Relaxed surfaces of ZrAlRu2 (Fm-3m)

Miller indices refer to the conventional cell with roughly a = 6.2 Å. A slab's termination, or an adsorbate's site, needn't be the most stable one. Unless it was free, the lattice is the bulk crystal's, which may come from another functional.

A (110) slab (4 Al, 8 Ru and 4 Zr atoms), relaxed in RPBE:
16
Lattice="4.4731 0 0 0 6.3259 0 0 0 21.7097" pbc="T T F"
Zr 0 0 7.494
Ru 2.237 1.677 7.581
Al 0 3.163 7.567
Ru 2.237 4.649 7.581
Al 2.237 0 9.69
Ru 0 1.548 9.715
Ru 0 4.778 9.715
Zr 2.237 3.163 9.767
Zr 0 0 11.943
Ru 2.237 1.615 11.995
Al 0 3.163 12.02
Ru 2.237 4.711 11.995
Al 2.237 0 14.142
Ru 0 1.486 14.129
Ru 0 4.84 14.129
Zr 2.237 3.163 14.216

A (110) slab with N added as an adsorbate (8 Al, 1 N, 16 Ru and 8 Zr atoms), relaxed in RPBE with the first 16 atoms held:
33
Lattice="4.4731 6.3259 0 -4.4731 6.3259 0 0 0 21.7097" pbc="T T F"
Zr 0 0 6.244
Zr 0 6.326 6.244
Al 0 3.163 6.317
Ru -2.237 4.649 6.331
Ru 2.237 4.649 6.331
Ru -2.237 8.003 6.331
Ru 2.237 8.003 6.331
Al 0 9.489 6.317
Al -2.237 6.326 8.44
Al 2.237 6.326 8.44
Ru 0 1.548 8.465
Zr -2.237 3.163 8.517
Zr 2.237 3.163 8.517
Ru 0 4.778 8.465
Ru 0 7.874 8.465
Ru 0 11.104 8.465
Al 0 3.164 10.697
Zr 0 6.363 10.654
Zr 0 12.617 10.654
Ru -2.216 4.709 10.787
Ru 2.216 4.709 10.787
Ru -2.257 7.945 10.787
Ru 2.257 7.945 10.787
Al 0 9.49 10.79
Ru 0 1.518 12.937
Ru 0 4.812 12.936
Al -2.237 6.328 12.893
Al 2.237 6.328 12.893
Ru 0 7.754 12.905
Ru 0 11.228 12.905
Zr -2.13 9.491 13.045
Zr 2.13 9.491 13.045
N 0 3.165 13.882

A (110) slab with N added as an adsorbate (8 Al, 1 N, 16 Ru and 8 Zr atoms), relaxed in RPBE with the first 16 atoms held:
33
Lattice="4.4731 6.3259 0 -4.4731 6.3259 0 0 0 21.7097" pbc="T T F"
Zr 0 0 6.244
Zr 0 6.326 6.244
Al 0 3.163 6.317
Ru -2.237 4.649 6.331
Ru 2.237 4.649 6.331
Ru -2.237 8.003 6.331
Ru 2.237 8.003 6.331
Al 0 9.489 6.317
Al -2.237 6.326 8.44
Al 2.237 6.326 8.44
Ru 0 1.548 8.465
Zr -2.237 3.163 8.517
Zr 2.237 3.163 8.517
Ru 0 4.778 8.465
Ru 0 7.874 8.465
Ru 0 11.104 8.465
Al 0.003 3.196 10.729
Zr -4.464 6.326 10.657
Zr -0.002 6.326 10.684
Al 0.003 9.456 10.729
Ru -2.262 4.716 10.797
Ru 2.273 4.703 10.768
Ru -2.262 7.936 10.797
Ru 2.273 7.949 10.768
Al 2.128 6.326 12.849
Ru 0.023 4.763 12.867
Ru 0.023 7.889 12.867
Ru 0.033 1.468 12.952
Zr -2.21 3.13 13.001
Al -2.047 6.326 12.952
Zr -2.21 9.522 13.001
Ru 0.033 11.184 12.952
N -3.847 6.326 13.965
